Relaxed point defects in Ag2CdGeSe2Te2 (C2)

Each is one defect in a periodic cell, named by the atoms that it adds and removes. Nearby atoms may have rearranged, and its site needn't be the most stable one. Unless it was free, the lattice is the bulk crystal's, which may come from another functional.

One interstitial Ge atom (Ag12Cd6Ge7Se12Te12, charge +2), relaxed in r2SCAN:
49
Lattice="-8.9352 -5.967 4.4809 -8.9352 5.967 4.4809 -8.8411 0 -8.7708" pbc="T T T"
Se -11.133 1.543 -4.584
Se -15.571 -4.461 -4.451
Ag -13.299 0.063 -4.418
Cd -8.937 0.139 -4.432
Se -15.562 1.411 -4.372
Ag -17.809 -5.837 -4.256
Ge -15.566 2.768 -2.442
Ge -11.172 -3.184 -2.158
Te -13.222 -1.59 -2.214
Ag -11.062 2.821 -2.155
Te -17.678 4.288 -2.189
Te -13.439 4.263 -2.173
Ge -20.015 -3.077 -2.102
Ag -15.554 -3.081 -2.116
Te -9.051 -1.615 -2.14
Ag -19.983 2.752 -2.069
Te -17.881 -1.592 -2.05
Se -15.512 1.562 -0.313
Se -11.15 -4.515 -0.155
Se -6.715 1.513 -0.233
Ag -13.369 -5.892 0.034
Cd -13.295 -0.014 0.101
Cd -22.277 0.078 0.109
Ag -8.882 0.072 0.091
Ag -17.742 0.166 0.096
Cd -4.504 0.137 0.17
Se -11.101 1.492 0.216
Se -15.586 -4.433 0.256
Se -20.025 1.474 0.328
Ge -15.454 4.101 0.43
Ag -6.73 2.866 2.099
Ag -11.198 -3.205 2.243
Te -8.86 -1.718 2.156
Te -17.714 -1.598 2.201
Ge -11.066 2.754 2.244
Ge -15.596 -3.091 2.27
Ge -6.707 -3.148 2.321
Te -4.536 -1.718 2.256
Te -13.192 4.355 2.293
Te -9.041 4.363 2.343
Te -13.462 -1.627 2.355
Ag -15.586 3.149 2.998
Se -11.135 1.486 4.261
Cd -8.973 -0.06 4.392
Cd -17.871 -0.032 4.511
Ag -13.325 0.088 4.515
Se -11.184 -4.44 4.681
Se -15.616 1.385 4.872
Te -13.321 -1.624 6.657

Se in place of one Ag atom (Ag11Cd6Ge6Se13Te12, charge +1), loosely relaxed in r2SCAN:
48
Lattice="-8.9352 -5.967 4.4809 -8.9352 5.967 4.4809 -8.8411 0 -8.7708" pbc="T T T"
Te -13.512 -1.666 -6.386
Se -11.066 1.475 -4.578
Se -15.637 -4.494 -4.495
Cd -8.837 0.029 -4.342
Ag -13.309 0.178 -4.262
Se -15.579 1.461 -4.147
Te -13.262 -1.665 -2.198
Ag -11.131 2.84 -2.242
Ag -15.599 -3.16 -2.075
Ge -20.003 -3.139 -2.083
Te -8.942 -1.682 -2.111
Te -17.896 -1.625 -2.091
Ge -15.506 2.773 -2.146
Te -17.634 4.292 -2.142
Te -13.438 4.372 -2.082
Ge -11.11 -3.076 -1.961
Se -20.053 3.039 -1.199
Se -6.639 1.436 -0.199
Se -15.562 1.492 -0.126
Se -11.097 -4.467 -0.025
Cd -22.49 -0.148 0.02
Cd -4.406 -0.061 -0.01
Ag -8.914 0.112 0
Ag -13.326 -5.854 0.117
Cd -13.361 -0.009 0.062
Ag -17.762 0.064 0.082
Se -11.148 1.485 0.124
Se -15.561 -4.469 0.304
Se -20.106 1.36 0.589
Ge -11.127 2.779 2.147
Ge -6.787 -3.226 2.234
Te -17.704 -1.65 2.246
Te -8.826 -1.625 2.157
Ag -6.658 2.749 2.214
Te -13.257 4.29 2.196
Te -8.988 4.257 2.245
Ge -15.564 -3.136 2.309
Te -13.447 -1.63 2.339
Ag -15.562 2.767 2.325
Ag -11.143 -3.166 2.394
Se -11.139 1.652 4.214
Cd -9.053 0.053 4.421
Ag -13.271 0.186 4.43
Ag -8.99 5.948 4.403
Cd -17.822 -0.014 4.522
Se -11.152 -4.525 4.718
Se -15.596 1.438 4.719
Te -13.301 -1.664 6.515

Se in place of one Cd atom (Ag12Cd5Ge6Se13Te12, charge +2), loosely relaxed in r2SCAN:
48
Lattice="-8.9352 -5.967 4.4809 -8.9352 5.967 4.4809 -8.8411 0 -8.7708" pbc="T T T"
Se -11.027 1.585 -4.558
Se -15.548 -4.52 -4.467
Ag -13.212 0.139 -4.356
Cd -8.884 -0.017 -4.335
Se -15.448 1.502 -4.066
Te -13.224 -1.619 -2.212
Ge -20.075 -3.173 -2.143
Ag -15.525 -3.172 -2.063
Ge -11.106 -3.117 -2.117
Te -17.864 -1.649 -2.107
Ag -20.017 2.784 -2.056
Ag -11.091 2.792 -2.058
Te -17.697 4.307 -2.133
Te -8.977 -1.622 -2.027
Ge -15.554 2.842 -2.038
Te -13.405 4.296 -2
Se -6.705 1.522 -0.164
Se -11.108 -4.489 -0.132
Se -15.575 1.462 -0.087
Cd -4.515 0.019 -0.027
Ag -17.829 0.108 0.049
Ag -13.363 -5.844 0.117
Cd -13.359 -0.019 0.08
Cd -22.233 0 0.23
Ag -8.877 0.045 0.181
Se -15.601 -4.473 0.302
Se -11.122 1.434 0.286
Se -20.04 1.511 0.36
Ag -11.29 -3.26 2.24
Te -17.755 -1.622 2.189
Ge -11.146 2.824 2.237
Te -13.295 4.281 2.208
Ge -6.616 -3.189 2.325
Ge -15.631 -3.122 2.297
Te -8.897 -1.752 2.269
Te -4.544 -1.631 2.272
Ag -15.635 2.798 2.279
Ag -6.628 2.772 2.304
Te -8.986 4.265 2.309
Te -13.513 -1.633 2.367
Se -11.251 1.487 4.278
Se -8.945 -0.133 4.41
Ag -8.939 -5.938 4.465
Cd -17.843 -0.043 4.523
Ag -13.493 0.123 4.506
Se -11.168 -4.524 4.652
Se -15.684 1.555 4.745
Te -13.298 -1.604 6.667

Se in place of one Cd atom (Ag12Cd5Ge6Se13Te12, charge +1, atomic moments summing to 0.7 μB), relaxed in r2SCAN:
48
Lattice="-8.9352 -5.967 4.4809 -8.9352 5.967 4.4809 -8.8411 0 -8.7708" pbc="T T T"
Te -13.454 -1.588 -6.434
Se -15.512 -4.553 -4.519
Se -11.071 1.567 -4.51
Cd -8.9 0.001 -4.305
Ag -13.314 0.211 -4.266
Se -15.505 1.584 -4.043
Ge -11.084 -3.122 -2.16
Te -13.21 -1.626 -2.204
Ag -15.405 -3.282 -2.063
Ge -20.116 -3.214 -2.105
Te -17.822 -1.856 -2.11
Ag -20.029 2.902 -2.107
Ge -15.495 2.911 -2.091
Te -17.655 4.369 -2.109
Te -8.975 -1.606 -2.002
Ag -11.092 2.826 -1.99
Te -13.361 4.396 -2.003
Se -11.083 -4.491 -0.182
Ag -17.778 0.088 -0.05
Se -15.558 1.512 -0.126
Se -6.745 1.542 -0.099
Cd -4.568 -0.003 0.012
Ag -13.364 -5.761 0.108
Cd -13.368 0.009 0.082
Cd -22.176 -0.004 0.164
Ag -8.914 0.03 0.251
Se -19.99 1.54 0.287
Se -11.14 1.463 0.335
Se -15.623 -4.471 0.363
Te -8.947 -1.945 2.227
Te -17.753 -1.602 2.155
Te -13.335 4.373 2.188
Ag -11.403 -3.369 2.252
Ge -6.612 -3.233 2.261
Ge -15.649 -3.117 2.35
Ag -15.625 2.817 2.251
Ge -11.212 2.877 2.297
Te -9.039 4.32 2.291
Te -13.52 -1.635 2.367
Ag -6.676 2.842 2.375
Se -11.219 1.615 4.295
Se -8.834 -0.582 4.401
Ag -8.934 -5.917 4.464
Cd -17.824 -0.04 4.491
Ag -13.358 0.178 4.455
Se -11.208 -4.574 4.694
Se -15.627 1.507 4.685
Te -13.297 -1.599 6.608

Te in place of one Ag atom (Ag11Cd6Ge6Se12Te13, charge +3), relaxed in r2SCAN:
48
Lattice="-8.9352 -5.967 4.4809 -8.9352 5.967 4.4809 -8.8411 0 -8.7708" pbc="T T T"
Te -13.405 -1.711 -6.471
Se -11.129 1.527 -4.561
Se -15.59 -4.52 -4.432
Cd -17.711 -0.035 -4.274
Ag -13.284 0.078 -4.289
Cd -8.94 0.069 -4.289
Se -15.521 1.482 -4.165
Ag -11.086 2.85 -2.206
Te -17.674 4.276 -2.163
Ge -20.017 -3.097 -2.07
Te -8.94 -1.654 -2.088
Te -13.291 -1.626 -2.139
Te -20.066 2.497 -2.061
Ge -15.491 2.699 -2.093
Ag -15.59 -3.185 -2.036
Ge -11.125 -3.012 -1.953
Te -17.88 -1.631 -2.009
Te -13.473 4.322 -1.994
Se -6.692 1.459 -0.184
Cd -4.433 0.058 -0.065
Se -15.616 1.443 -0.077
Se -11.112 -4.423 -0.027
Ag -8.963 0.133 0.015
Ag -13.336 -5.802 0.114
Cd -13.377 0.003 0.143
Ag -17.896 0.134 0.107
Cd -22.348 -0.09 0.155
Se -11.166 1.532 0.164
Se -15.6 -4.494 0.322
Se -20.114 1.496 0.547
Ge -11.136 2.921 2.108
Te -8.727 -1.596 2.162
Ag -6.652 2.77 2.173
Te -13.302 4.327 2.207
Ge -6.758 -3.284 2.287
Ge -15.578 -3.124 2.316
Te -17.692 -1.602 2.261
Ag -15.585 2.769 2.309
Te -8.964 4.299 2.293
Ag -11.036 -3.171 2.384
Te -13.404 -1.686 2.379
Se -11.131 1.454 4.046
Ag -9 -5.905 4.427
Cd -17.84 0.015 4.541
Ag -13.375 0.114 4.496
Se -11.157 -4.48 4.725
Se -15.604 1.471 4.721
Te -13.31 -1.624 6.62

Te in place of one Ag atom (Ag11Cd6Ge6Se12Te13, charge +1), loosely relaxed in r2SCAN:
48
Lattice="-8.9352 -5.967 4.4809 -8.9352 5.967 4.4809 -8.8411 0 -8.7708" pbc="T T T"
Se -10.998 1.447 -4.601
Se -15.655 -4.492 -4.486
Cd -8.795 -0.055 -4.426
Ag -17.789 5.89 -4.267
Ag -13.195 0.136 -4.218
Se -15.472 1.445 -4.131
Ag -11.026 2.825 -2.285
Te -13.257 -1.659 -2.15
Te -17.531 4.173 -2.154
Ag -15.595 -3.167 -2.072
Ge -19.993 -3.141 -2.085
Te -17.886 -1.617 -2.059
Te -8.929 -1.648 -2.097
Ge -15.37 2.811 -2.145
Te -13.288 4.366 -2.073
Ge -11.09 -3.04 -1.911
Te -20.41 2.726 -1.582
Se -15.539 1.47 -0.152
Se -6.651 1.479 -0.195
Cd -4.412 0.029 -0.062
Se -11.088 -4.449 0.011
Cd -22.491 -0.141 0.047
Ag -8.909 0.125 0.02
Ag -13.314 -5.846 0.123
Cd -13.339 0.012 0.101
Ag -17.844 0.172 0.051
Se -11.13 1.512 0.131
Se -15.558 -4.481 0.299
Se -20.166 1.379 0.67
Ge -11.113 2.836 2.129
Ge -6.933 -3.228 2.246
Te -17.669 -1.599 2.203
Te -8.931 -1.58 2.205
Te -13.274 4.296 2.207
Ge -15.564 -3.12 2.29
Ag -15.58 2.749 2.252
Ag -6.653 2.744 2.256
Te -8.969 4.28 2.263
Ag -11.185 -3.181 2.433
Te -13.447 -1.619 2.369
Te -4.864 -1.624 2.356
Se -11.153 1.627 4.179
Cd -17.837 -0.029 4.513
Cd -8.968 0.104 4.493
Ag -13.351 0.202 4.476
Se -11.113 -4.551 4.731
Se -15.655 1.482 4.71
Te -13.294 -1.672 6.534

Te in place of one Ag atom (Ag11Cd6Ge6Se12Te13, charge +2, atomic moments summing to 0.6 μB), loosely relaxed in r2SCAN:
48
Lattice="-8.9352 -5.967 4.4809 -8.9352 5.967 4.4809 -8.8411 0 -8.7708" pbc="T T T"
Se -11.042 1.474 -4.576
Se -15.595 -4.503 -4.447
Cd -8.838 -0.014 -4.369
Cd -17.704 0.027 -4.252
Ag -13.238 0.123 -4.241
Se -15.484 1.494 -4.141
Ag -11.036 2.832 -2.239
Te -17.597 4.269 -2.168
Ge -19.998 -3.125 -2.066
Te -13.273 -1.628 -2.138
Te -8.936 -1.641 -2.079
Ge -15.451 2.783 -2.092
Ag -15.581 -3.173 -2.043
Ge -11.108 -3.022 -1.957
Te -17.877 -1.627 -2.016
Te -20.419 2.42 -2.026
Te -13.367 4.324 -2.007
Se -6.679 1.47 -0.187
Cd -4.419 0.075 -0.085
Se -15.592 1.458 -0.105
Se -11.097 -4.417 -0.02
Ag -8.946 0.13 0.03
Ag -13.312 -5.821 0.122
Cd -22.375 -0.102 0.147
Cd -13.37 0.016 0.132
Ag -17.895 0.169 0.074
Se -11.149 1.526 0.164
Se -15.566 -4.487 0.317
Se -20.139 1.478 0.559
Ge -11.125 2.898 2.122
Te -17.674 -1.59 2.224
Te -8.816 -1.583 2.2
Ag -6.659 2.758 2.203
Te -13.293 4.312 2.216
Ge -6.831 -3.247 2.287
Ge -15.572 -3.122 2.304
Te -4.673 -1.67 2.318
Ag -15.593 2.763 2.28
Te -8.965 4.299 2.28
Ag -11.105 -3.164 2.409
Te -13.432 -1.652 2.381
Se -11.155 1.442 4.053
Ag -8.957 -5.949 4.456
Cd -17.849 -0.001 4.518
Ag -13.423 0.118 4.527
Se -11.129 -4.509 4.731
Se -15.64 1.496 4.726
Te -13.299 -1.662 6.624

Te in place of one Cd atom (Ag12Cd5Ge6Se12Te13, charge +2), relaxed in r2SCAN:
48
Lattice="-8.9352 -5.967 4.4809 -8.9352 5.967 4.4809 -8.8411 0 -8.7708" pbc="T T T"
Se -15.543 -4.531 -4.474
Se -10.993 1.616 -4.543
Cd -8.888 -0.031 -4.371
Ag -13.074 0.066 -4.346
Se -15.299 1.504 -4.038
Te -13.229 -1.65 -2.198
Te -17.681 4.279 -2.16
Ge -20.076 -3.164 -2.137
Ag -15.545 -3.182 -2.076
Ge -11.097 -3.128 -2.116
Te -17.876 -1.643 -2.089
Te -8.981 -1.624 -2.066
Ag -20.014 2.792 -2.007
Ag -11.083 2.801 -2.018
Ge -15.505 2.863 -2.018
Te -13.38 4.332 -1.986
Se -6.71 1.512 -0.157
Se -11.092 -4.497 -0.133
Se -15.571 1.461 -0.084
Cd -4.523 0.01 -0.01
Ag -13.368 -5.795 0.119
Cd -13.364 -0.023 0.077
Ag -8.878 0.039 0.149
Ag -17.825 0.103 0.068
Cd -22.232 -0.011 0.22
Se -15.62 -4.471 0.291
Se -11.126 1.424 0.305
Se -20.036 1.491 0.369
Te -8.9 -1.81 2.194
Te -17.747 -1.623 2.212
Ge -11.193 2.859 2.219
Te -13.321 4.324 2.202
Ag -11.288 -3.307 2.261
Ge -6.626 -3.203 2.316
Ge -15.64 -3.141 2.3
Te -13.504 -1.674 2.341
Te -4.554 -1.644 2.273
Ag -15.635 2.799 2.273
Ag -6.657 2.777 2.305
Te -9.011 4.257 2.328
Se -11.381 1.519 4.284
Te -8.956 0.152 4.355
Ag -8.939 -5.922 4.471
Cd -17.834 -0.053 4.537
Ag -13.576 0.036 4.485
Se -11.176 -4.537 4.673
Se -15.685 1.55 4.733
Te -13.308 -1.612 6.67

Ag in place of one Se atom (Ag13Cd6Ge6Se11Te12, charge +1), relaxed in r2SCAN:
48
Lattice="-8.9352 -5.967 4.4809 -8.9352 5.967 4.4809 -8.8411 0 -8.7708" pbc="T T T"
Cd -8.767 -0.063 -4.457
Se -10.963 1.52 -4.524
Se -15.534 -4.442 -4.419
Ag -12.914 -0.124 -4.322
Ag -17.693 -5.923 -4.112
Ag -15.522 0.065 -3.052
Ag -15.58 -2.877 -2.208
Ge -20.026 -3.177 -2.072
Ge -11.081 -3.175 -2.122
Te -8.97 -1.671 -2.133
Ge -15.572 2.449 -2.108
Ag -11.135 2.847 -2.07
Te -17.633 4.123 -2.13
Te -22.158 -1.69 -2.025
Te -17.953 -1.498 -1.984
Te -13.174 -1.538 -2.006
Te -13.538 4.153 -2.004
Ag -20.072 2.88 -1.907
Se -6.673 1.357 -0.419
Se -11.149 -4.502 -0.122
Ag -8.995 0.134 -0.067
Ag -13.41 -5.887 0.022
Cd -4.371 0.056 -0.007
Se -15.581 -4.393 0.123
Ag -17.787 0.212 0.235
Se -15.583 1.603 0.189
Cd -22.33 -0.09 0.315
Cd -13.427 0.105 0.317
Se -11.156 1.505 0.317
Se -20.123 1.444 0.389
Ag -6.745 3.135 1.451
Te -8.808 -1.61 2.088
Ge -15.596 -3.139 2.167
Te -13.234 4.385 2.219
Ag -11.092 -3.174 2.276
Ge -6.707 -3.153 2.329
Te -17.734 -1.661 2.269
Te -4.619 -1.593 2.263
Ge -11.131 2.868 2.281
Te -13.444 -1.708 2.427
Te -8.977 4.329 2.413
Ag -15.524 2.866 2.592
Se -11.255 1.615 4.345
Cd -9.399 -0.19 4.351
Cd -17.866 -0.028 4.564
Ag -13.387 0.046 4.595
Se -11.083 -4.477 4.695
Se -15.629 1.454 4.831

Ag in place of one Se atom (Ag13Cd6Ge6Se11Te12, charge -1), loosely relaxed in r2SCAN:
48
Lattice="-8.9352 -5.967 4.4809 -8.9352 5.967 4.4809 -8.8411 0 -8.7708" pbc="T T T"
Se -15.524 -4.544 -4.5
Se -11.073 1.518 -4.467
Ag -13.006 -0.167 -4.403
Cd -8.846 0.002 -4.317
Ag -17.771 -5.875 -4.153
Ag -15.491 0.264 -2.979
Ag -15.71 -3.201 -2.217
Ge -11.158 -3.156 -2.095
Te -13.466 -1.562 -2.129
Te -8.958 -1.631 -2.069
Ge -15.624 2.658 -2.13
Ag -11.148 2.88 -2.077
Te -17.719 4.309 -2.063
Ge -20.048 -3.134 -2.024
Te -22.257 -1.729 -2.041
Te -17.904 -1.555 -2.025
Te -13.506 4.297 -2.001
Ag -19.985 2.77 -1.887
Se -6.648 1.327 -0.428
Se -11.029 -4.534 -0.016
Cd -4.343 0.033 0.003
Ag -9.024 0.159 0.002
Ag -13.303 -5.845 0.078
Cd -13.561 0.135 0.126
Se -15.551 -4.46 0.189
Cd -22.225 -0.067 0.234
Ag -17.653 0.185 0.156
Se -15.605 1.786 0.184
Se -20.016 1.366 0.348
Se -11.217 1.493 0.282
Ag -6.792 3.05 1.455
Te -8.796 -1.619 2.121
Ge -15.564 -3.129 2.178
Te -4.545 -1.71 2.197
Te -13.237 4.353 2.239
Ag -11.111 -3.183 2.286
Ge -6.695 -3.169 2.303
Te -17.704 -1.649 2.261
Te -13.438 -1.633 2.332
Ge -11.149 2.819 2.28
Te -8.966 4.235 2.47
Ag -15.556 2.927 2.66
Se -11.172 1.538 4.33
Cd -9.116 -0.092 4.386
Cd -17.824 -0.1 4.628
Ag -13.328 0.015 4.58
Se -11.132 -4.433 4.688
Se -15.608 1.421 4.824

Ag in place of one Se atom (Ag13Cd6Ge6Se11Te12, charge -3), relaxed in r2SCAN:
48
Lattice="-8.9352 -5.967 4.4809 -8.9352 5.967 4.4809 -8.8411 0 -8.7708" pbc="T T T"
Ag -12.73 -0.14 -4.827
Se -10.958 1.69 -4.551
Se -15.526 -4.494 -4.441
Cd -8.791 0.075 -4.333
Ag -15.103 0.907 -3.733
Te -18.062 -1.363 -2.425
Te -13.686 -1.034 -2.383
Ag -15.758 -2.902 -2.191
Ge -11.436 -3.098 -2.111
Ge -20.012 -3.028 -2.126
Te -9.137 -1.536 -2.102
Te -17.712 4.34 -2.055
Ag -19.826 2.552 -2.04
Ge -15.613 2.647 -1.979
Te -13.505 4.355 -1.955
Ag -11.166 2.907 -1.943
Se -6.666 1.62 -0.184
Se -10.996 -4.575 -0.049
Ag -17.72 0.004 -0.046
Cd -4.5 0.108 0.014
Ag -8.861 0.147 0.078
Cd -13.599 0.235 0.092
Ag -13.293 -5.803 0.16
Se -15.519 -4.351 0.167
Cd -22.222 -0.07 0.198
Ag -26.675 -0.003 0.207
Se -20.022 1.353 0.318
Se -15.751 1.727 0.324
Se -11.187 1.466 0.381
Te -4.441 -1.911 2.019
Te -8.899 -1.851 2.062
Ge -15.579 -3.105 2.233
Te -17.725 -1.637 2.215
Ag -11.286 -3.355 2.277
Ge -6.708 -3.203 2.289
Te -13.45 -1.604 2.273
Te -13.323 4.334 2.276
Ge -11.199 2.822 2.372
Te -8.954 4.168 2.371
Ag -6.762 2.342 2.748
Ag -15.751 2.953 2.72
Cd -8.534 0.438 3.685
Se -11.075 1.33 4.253
Cd -17.84 -0.123 4.608
Ag -13.347 -0.079 4.611
Se -11.149 -4.494 4.71
Se -15.591 1.345 4.825
Te -13.512 -1.853 6.739

Ag in place of one Se atom (Ag13Cd6Ge6Se11Te12, charge -2, atomic moments summing to 0.7 μB), relaxed in r2SCAN:
48
Lattice="-8.9352 -5.967 4.4809 -8.9352 5.967 4.4809 -8.8411 0 -8.7708" pbc="T T T"
Ag -12.679 -0.165 -4.719
Se -10.907 1.657 -4.557
Se -15.524 -4.469 -4.452
Cd -8.751 0.015 -4.366
Ag -15.082 0.869 -3.684
Te -18.085 -1.378 -2.422
Te -13.67 -1.098 -2.313
Ge -11.417 -3.107 -2.159
Ge -20.022 -3.067 -2.136
Ag -15.791 -2.921 -2.148
Te -9.155 -1.58 -2.128
Ag -19.905 2.635 -2.06
Te -17.652 4.274 -2.112
Ge -15.524 2.667 -1.965
Ag -11.149 2.912 -1.968
Te -13.473 4.383 -1.962
Se -6.7 1.61 -0.192
Se -10.979 -4.524 -0.075
Ag -17.725 -0.003 -0.068
Ag -8.884 0.115 0.033
Cd -4.521 0.118 -0.036
Cd -13.558 0.206 0.148
Ag -13.233 -5.78 0.187
Se -15.505 -4.387 0.174
Ag -26.661 0.015 0.196
Cd -22.227 -0.048 0.162
Se -20.022 1.375 0.287
Se -15.734 1.7 0.273
Se -11.18 1.472 0.358
Te -8.882 -1.771 2.105
Te -4.504 -1.815 2.05
Ge -15.583 -3.123 2.235
Te -17.713 -1.635 2.187
Te -13.35 4.319 2.249
Ag -11.232 -3.305 2.272
Ge -6.726 -3.189 2.279
Te -13.452 -1.628 2.304
Ge -11.22 2.821 2.355
Te -8.988 4.185 2.351
Ag -15.758 2.934 2.68
Ag -6.811 2.386 2.839
Cd -8.597 0.498 3.8
Se -11.137 1.36 4.265
Cd -17.835 -0.128 4.569
Ag -13.378 -0.103 4.644
Se -11.153 -4.516 4.693
Se -15.601 1.363 4.814
Te -13.522 -1.893 6.763

Ag in place of one Te atom (Ag13Cd6Ge6Se12Te11, charge +1), relaxed in r2SCAN:
48
Lattice="-8.9352 -5.967 4.4809 -8.9352 5.967 4.4809 -8.8411 0 -8.7708" pbc="T T T"
Te -13.301 -1.753 -6.423
Ag -13.4 0.284 -4.621
Se -15.33 -4.477 -4.514
Se -11.075 1.472 -4.54
Cd -8.852 -0.037 -4.303
Ag -17.651 -5.774 -4.21
Se -15.607 1.457 -4.058
Ag -13.574 -2.529 -3.579
Ge -11.463 -3.064 -2.263
Ag -15.884 -3.538 -2.086
Ge -20.018 -3.152 -2.069
Te -9.187 -1.682 -2.113
Ag -11.131 2.786 -2.128
Ge -15.542 2.875 -2.105
Te -17.676 4.345 -2.148
Te -17.879 -1.674 -2.044
Ag -19.864 2.653 -2.012
Te -13.412 4.339 -2.001
Se -11.144 -4.429 -0.228
Se -6.654 1.496 -0.146
Se -15.651 1.555 -0.085
Ag -8.86 0.047 -0.007
Cd -22.044 -0.148 0.119
Cd -4.413 0.071 0.097
Ag -13.241 -5.902 0.219
Ag -17.715 -0.039 0.16
Se -15.533 -4.552 0.33
Se -19.903 1.369 0.328
Se -11.055 1.559 0.356
Cd -13.412 0.462 0.563
Ag -11.07 -3.261 2.226
Ge -6.676 -3.145 2.204
Te -13.403 -1.73 2.242
Te -8.794 -1.657 2.18
Ge -15.591 -3.163 2.309
Te -17.717 -1.698 2.307
Ag -6.739 2.796 2.309
Ag -15.725 2.866 2.35
Ge -11.099 2.918 2.369
Te -13.302 4.306 2.352
Te -8.984 4.434 2.362
Se -11.163 1.492 4.31
Ag -13.375 0.031 4.396
Cd -8.991 -0.026 4.46
Cd -17.901 0.067 4.503
Se -11.109 -4.476 4.696
Se -15.596 1.464 4.718
Te -13.319 -1.698 6.582

Ag in place of one Te atom (Ag13Cd6Ge6Se12Te11, charge -1), relaxed in r2SCAN:
48
Lattice="-8.9352 -5.967 4.4809 -8.9352 5.967 4.4809 -8.8411 0 -8.7708" pbc="T T T"
Te -13.373 -1.546 -6.197
Se -11.065 1.494 -4.553
Se -15.307 -4.401 -4.382
Ag -17.614 -5.787 -4.208
Cd -8.856 -0.043 -4.217
Se -15.622 1.649 -4.153
Ag -13.329 0.364 -3.863
Ag -13.644 -2.223 -3.081
Ge -11.423 -3.224 -2.212
Ge -20.005 -3.139 -2.093
Te -9.154 -1.738 -2.051
Ge -15.61 2.868 -2.075
Te -17.729 4.372 -2.09
Ag -15.942 -3.438 -1.953
Te -17.91 -1.568 -1.997
Ag -11.194 2.655 -1.974
Ag -20.043 2.783 -2.015
Te -13.441 4.338 -2.03
Cd -13.466 -0.229 -1.094
Se -6.58 1.46 -0.225
Se -11.058 -4.496 -0.095
Se -15.403 1.489 -0.116
Ag -8.898 0.135 0.023
Cd -22.055 -0.104 0.109
Cd -4.339 -0.015 0.146
Ag -13.186 5.956 0.247
Ag -17.551 0.096 0.282
Se -19.855 1.328 0.266
Se -15.505 -4.589 0.352
Se -11.233 1.31 0.362
Te -13.541 -1.465 1.878
Ag -6.763 2.878 2.076
Ag -11.284 -3.073 2.247
Te -8.799 -1.649 2.199
Ge -15.519 -3.104 2.278
Ge -6.634 -3.098 2.306
Te -17.75 -1.745 2.32
Ag -15.74 2.749 2.333
Ge -11.156 2.767 2.28
Te -13.325 4.224 2.387
Te -9.058 4.367 2.364
Ag -13.301 -0.058 4.248
Se -11.15 1.496 4.331
Cd -17.803 0.028 4.545
Cd -8.906 0.031 4.459
Se -11.09 -4.441 4.636
Se -15.507 1.464 4.825
Te -13.31 -1.658 6.539

Cd in place of one Se atom (Ag12Cd7Ge6Se11Te12, charge +2), relaxed in r2SCAN:
48
Lattice="-8.9352 -5.967 4.4809 -8.9352 5.967 4.4809 -8.8411 0 -8.7708" pbc="T T T"
Se -15.553 -4.475 -4.481
Se -11.07 1.552 -4.501
Ag -12.963 -0.157 -4.377
Cd -15.408 1.45 -4.44
Cd -8.859 0.049 -4.3
Ag -17.756 -5.87 -4.172
Ag -15.63 -3.152 -2.116
Ge -20.049 -3.14 -2.078
Ge -11.127 -3.138 -2.134
Te -8.958 -1.714 -2.128
Te -13.282 -1.646 -2.119
Ag -11.112 2.862 -2.062
Te -17.675 4.31 -2.076
Te -22.228 -1.721 -1.966
Te -17.926 -1.601 -2.021
Ag -20.033 2.847 -2.015
Ge -15.522 2.867 -2.005
Te -13.413 4.363 -1.94
Se -6.692 1.371 -0.324
Se -11.103 -4.492 -0.128
Ag -8.985 0.094 -0.07
Cd -4.412 0.032 -0.048
Se -15.569 1.557 -0.019
Ag -17.769 0.146 0.13
Ag -13.32 -5.812 0.208
Cd -13.394 0.012 0.159
Se -15.571 -4.453 0.271
Cd -22.264 0.04 0.27
Se -11.156 1.467 0.289
Se -20.045 1.492 0.353
Ag -6.78 2.909 1.769
Te -8.828 -1.653 2.066
Te -4.615 -1.637 2.207
Te -13.282 4.266 2.228
Ag -11.144 -3.185 2.257
Ge -6.724 -3.181 2.275
Ge -15.59 -3.11 2.264
Te -17.717 -1.626 2.257
Ge -11.149 2.782 2.297
Te -13.451 -1.65 2.413
Te -9.028 4.287 2.432
Ag -15.575 2.728 2.46
Cd -9.195 -0.202 4.36
Se -11.179 1.509 4.363
Cd -17.835 -0.059 4.578
Ag -13.367 0.013 4.641
Se -11.153 -4.462 4.686
Se -15.608 1.42 4.784

Cd in place of one Se atom (Ag12Cd7Ge6Se11Te12, charge -2), relaxed in r2SCAN:
48
Lattice="-8.9352 -5.967 4.4809 -8.9352 5.967 4.4809 -8.8411 0 -8.7708" pbc="T T T"
Ag -12.615 -0.154 -4.773
Se -10.913 1.729 -4.553
Se -15.513 -4.494 -4.442
Cd -8.77 0.076 -4.33
Cd -15.14 0.933 -3.802
Te -18.077 -1.351 -2.417
Te -13.688 -1.061 -2.404
Ge -20.03 -3.041 -2.154
Ag -15.79 -2.917 -2.198
Ge -11.433 -3.131 -2.073
Te -9.154 -1.554 -2.119
Te -17.69 4.334 -2.059
Ag -19.871 2.643 -1.922
Ge -15.574 2.724 -1.902
Ag -11.14 2.927 -1.875
Te -13.478 4.38 -1.936
Se -6.646 1.599 -0.219
Se -10.957 -4.607 -0.057
Ag -17.719 0.025 -0.045
Cd -4.467 0.106 -0.037
Ag -8.846 0.159 0.038
Cd -13.578 0.214 0.08
Ag -13.285 -5.764 0.178
Se -15.509 -4.34 0.158
Cd -22.229 -0.096 0.168
Ag -26.658 0.005 0.211
Se -15.728 1.717 0.319
Se -20.031 1.333 0.363
Se -11.177 1.442 0.39
Te -8.88 -1.85 2.009
Te -4.463 -1.843 2.035
Ag -11.271 -3.341 2.243
Ge -15.568 -3.092 2.221
Te -17.713 -1.629 2.204
Te -13.347 4.325 2.247
Ge -6.692 -3.205 2.294
Te -13.435 -1.603 2.269
Ge -11.23 2.82 2.366
Te -8.985 4.17 2.376
Ag -6.921 2.274 2.647
Ag -15.767 2.962 2.734
Cd -8.71 0.347 3.728
Se -11.128 1.392 4.299
Cd -17.777 -0.134 4.597
Ag -13.335 -0.12 4.634
Se -11.125 -4.494 4.683
Se -15.552 1.352 4.828
Te -13.551 -1.914 6.745
